Relaxed crystal structures

VO(OH)2 (C2/c), relaxed in r2SCAN+rVV10:
{"group": "I2/a", "cell": {"a": 5.958, "b": 3.855, "c": 8.686, "beta": 91}, "sites": [["V", "4e", 0.25, 0.5853, 0], ["O", "4e", 0.25, 0.006, 0], ["O", "8f", 0.003, 0.4974, 0.149], ["H", "8f", -0.0137, 0.6889, 0.2256]]}

FeO2H (P2/c), relaxed in r2SCAN+rVV10:
{"group": "P2/c", "cell": {"a": 2.986, "b": 8.317, "c": 5.728, "beta": 94.61}, "sites": [["Fe", "2e", 0, 0.2407, 0.25], ["Fe", "2f", 0.5, 0.8731, 0.25], ["O", "2e", 0, 0.0102, 0.25], ["O", "2e", 0, 0.4961, 0.25], ["O", "4g", 0.4728, 0.2531, 0.0134], ["H", "4g", 0.1899, 0.435, 0.8549]]}

Fe4O6·3H2O (P1), relaxed in r2SCAN+rVV10:
{"group": "P1", "cell": {"a": 5.103, "b": 5.131, "c": 7.979, "alpha": 66.18, "beta": 89.63, "gamma": 120.16}, "sites": [["Fe", "1a", 0.3333, 0.6667, 0], ["Fe", "1a", 0.668, 0.3373, 0.0003], ["Fe", "1a", 0.903, 0.8101, 0.233], ["Fe", "1a", 0.099, 0.1878, 0.7686], ["O", "1a", 0.2796, 0.8608, 0.1641], ["O", "1a", 0.9255, 0.2113, 0.1604], ["O", "1a", 0.5947, 0.5373, 0.1527], ["O", "1a", 0.7244, 0.1429, 0.8357], ["O", "1a", 0.0678, 0.7854, 0.849], ["O", "1a", 0.4062, 0.4731, 0.8455], ["O", "1a", 0.8995, 0.6891, 0.5058], ["O", "1a", 0.2409, 0.3823, 0.4872], ["O", "1a", 0.5131, 0.0254, 0.4982], ["H", "1a", 1.1198, 0.805, 0.5145], ["H", "1a", 0.7847, 0.4611, 0.6212], ["H", "1a", 0.3371, 0.2864, 0.4472], ["H", "1a", 0.2514, 0.5669, 0.3696], ["H", "1a", 0.6545, 0.0743, 0.3903], ["H", "1a", 0.5344, 0.8769, 0.6136]]}

FeO(OH)·2H2O (P21), relaxed in r2SCAN+rVV10:
{"group": "P2_1", "cell": {"a": 4.47, "b": 4.465, "c": 9.46, "beta": 98.77}, "sites": [["Fe", "2a", 0.7634, 0, -0.0017], ["O", "2a", 0.0301, 0.2483, 0.1016], ["O", "2a", 0.5334, 0.7539, 0.1105], ["O", "2a", 0.7974, 0.5678, 0.3657], ["O", "2a", 0.3025, 0.2177, 0.3716], ["H", "2a", 0.6349, 0.6935, 0.2071], ["H", "2a", 0.9942, 0.4674, 0.3706], ["H", "2a", 0.7791, 0.6365, 0.4628], ["H", "2a", 0.4943, 0.3224, 0.3671], ["H", "2a", 0.2159, 0.1737, 0.2717]]}

Mo(OH)3 (P1), relaxed in PBE:
{"group": "P1", "cell": {"a": 5.304, "b": 4.598, "c": 5.575, "alpha": 80.69, "beta": 108.96, "gamma": 116.78}, "sites": [["Mo", "1a", 0.65, 0.3, 0], ["Mo", "1a", 0.3723, 0.6565, 0.0002], ["O", "1a", 0.4119, -0.0197, 0.2364], ["O", "1a", 0.0695, 0.306, 0.1968], ["O", "1a", 0.7622, 0.6503, 0.2607], ["O", "1a", 0.5924, -0.0275, 0.7398], ["O", "1a", 0.9433, 0.6649, 0.7894], ["O", "1a", 0.2642, 0.3101, 0.7323], ["H", "1a", 0.4829, -0.0202, 0.426], ["H", "1a", 0.1432, 0.342, 0.382], ["H", "1a", 0.8732, 0.6107, 0.6069], ["H", "1a", 0.9318, 0.8592, 0.2422], ["H", "1a", 0.1172, 0.0839, 0.7485], ["H", "1a", 0.7561, 0.9132, 0.7611]]}

Mo(OH)3 (P1), relaxed in r2SCAN+rVV10:
{"group": "P1", "cell": {"a": 5.222, "b": 4.605, "c": 5.48, "alpha": 81.34, "beta": 108.61, "gamma": 117.07}, "sites": [["Mo", "1a", 0.652, 0.3, 0], ["Mo", "1a", 0.3683, 0.6534, -0.0005], ["O", "1a", 0.4045, 0.9809, 0.2358], ["O", "1a", 0.0716, 0.3081, 0.2012], ["O", "1a", 0.7647, 0.6538, 0.2623], ["O", "1a", 0.5945, 0.9686, 0.7387], ["O", "1a", 0.9421, 0.6598, 0.7852], ["O", "1a", 0.2616, 0.3044, 0.7284], ["H", "1a", 0.4794, 0.9805, 0.4264], ["H", "1a", 0.1473, 0.3389, 0.389], ["H", "1a", 0.8706, 0.6071, 0.6002], ["H", "1a", 0.9399, 0.8574, 0.2455], ["H", "1a", 0.114, 0.0795, 0.7419], ["H", "1a", 0.757, 0.9085, 0.7572]]}

Mo(OH)3 (P-1), relaxed in PBE:
{"group": "P-1", "cell": {"a": 5.013, "b": 4.71, "c": 5.861, "alpha": 112.23, "beta": 81.95, "gamma": 113.59}, "sites": [["Mo", "2i", 0.6333, 0.3113, 0.0032], ["O", "2i", 0.3153, 0.1218, 0.2473], ["O", "2i", 0.0216, 0.4471, 0.187], ["O", "2i", 0.6617, 0.7749, 0.2632], ["H", "2i", 0.363, 0.1746, 0.4219], ["H", "2i", 0.8662, 0.9248, 0.2697], ["H", "2i", 0.0888, 0.3049, 0.2335]]}

FeO(OH)·2H2O (P21), relaxed in r2SCAN+rVV10:
{"group": "P2_1", "cell": {"a": 5.047, "b": 4.588, "c": 7.303, "beta": 101.4}, "sites": [["Fe", "2a", 0.7874, 0, 0.0512], ["O", "2a", 0.0818, 0.2648, 0.1164], ["O", "2a", 0.4418, 0.8159, 0.0785], ["O", "2a", 0.9571, 0.7602, 0.2919], ["O", "2a", 0.3655, 0.2179, 0.4691], ["H", "2a", 0.3186, 0.9714, 0.1005], ["H", "2a", 0.9915, 0.5646, 0.2459], ["H", "2a", 0.833, 0.7346, 0.382], ["H", "2a", 0.2604, 0.2226, 0.34], ["H", "2a", 0.4701, 0.4021, 0.4887]]}

Sr3Co2O5(OH)2 (P-1), relaxed in r2SCAN+rVV10:
{"group": "P-1", "cell": {"a": 5.422, "b": 5.422, "c": 11.356, "alpha": 79.99, "beta": 86.21, "gamma": 89.7}, "sites": [["Sr", "2i", 0.1967, 0.1327, 0.3375], ["Sr", "2i", 0.2486, 0.2488, 0], ["Sr", "2i", 0.3013, 0.3656, 0.6624], ["Co", "2i", 0.2273, 0.6875, 0.1706], ["Co", "2i", 0.2748, 0.8107, 0.8294], ["O", "2i", 0.0161, 0.5537, 0.8064], ["O", "2i", 0.0405, 0.0562, 0.8066], ["O", "2i", 0.2345, 0.5531, 0.423], ["O", "2i", 0.2539, 0.7469, 0.9999], ["O", "2i", 0.2656, 0.945, 0.5771], ["O", "2i", 0.4568, 0.9192, 0.194], ["O", "2i", 0.4855, 0.4156, 0.198], ["H", "2i", 0.1244, 0.6405, 0.4717], ["H", "2i", 0.3776, 0.8586, 0.5288]]}

Sr3Ga2O5(OH)2 (C2/m), no spin, relaxed in r2SCAN+rVV10:
{"group": "C2/m", "cell": {"a": 22.297, "b": 3.866, "c": 3.797, "beta": 94.73}, "sites": [["Sr", "2a", 0, 0, 0], ["Sr", "4i", 0.1686, 0, 0.0721], ["Ga", "4i", 0.4157, 0, 0.4604], ["O", "2d", 0, 0.5, 0.5], ["O", "4i", 0.0954, 0, 0.5425], ["O", "4i", 0.2908, 0, 0.3307], ["O", "4i", 0.4012, 0, 0.9528], ["H", "4i", 0.2652, 0, 0.5233]]}

Fe2O3·5H2O (C2), relaxed in r2SCAN+rVV10:
{"group": "C2", "cell": {"a": 10.772, "b": 3.684, "c": 8.615, "beta": 96.99}, "sites": [["Fe", "4c", 0.8455, 0, 0.0757], ["O", "4c", 0.8015, 0.5003, 0.0862], ["O", "2a", 0, -0.0193, 0], ["O", "4c", 0.8307, 0.0021, 0.326], ["O", "4c", 0.1058, -0.1599, 0.2947], ["O", "2b", 0, 0.4229, 0.5], ["H", "4c", 0.8924, 0.1643, 0.3857], ["H", "4c", 0.7521, 0.1409, 0.3174], ["H", "4c", 0.0347, 0.5882, 0.4266], ["H", "4c", 0.0705, -0.1303, 0.1827], ["H", "4c", 0.1408, 0.0745, 0.3253]]}
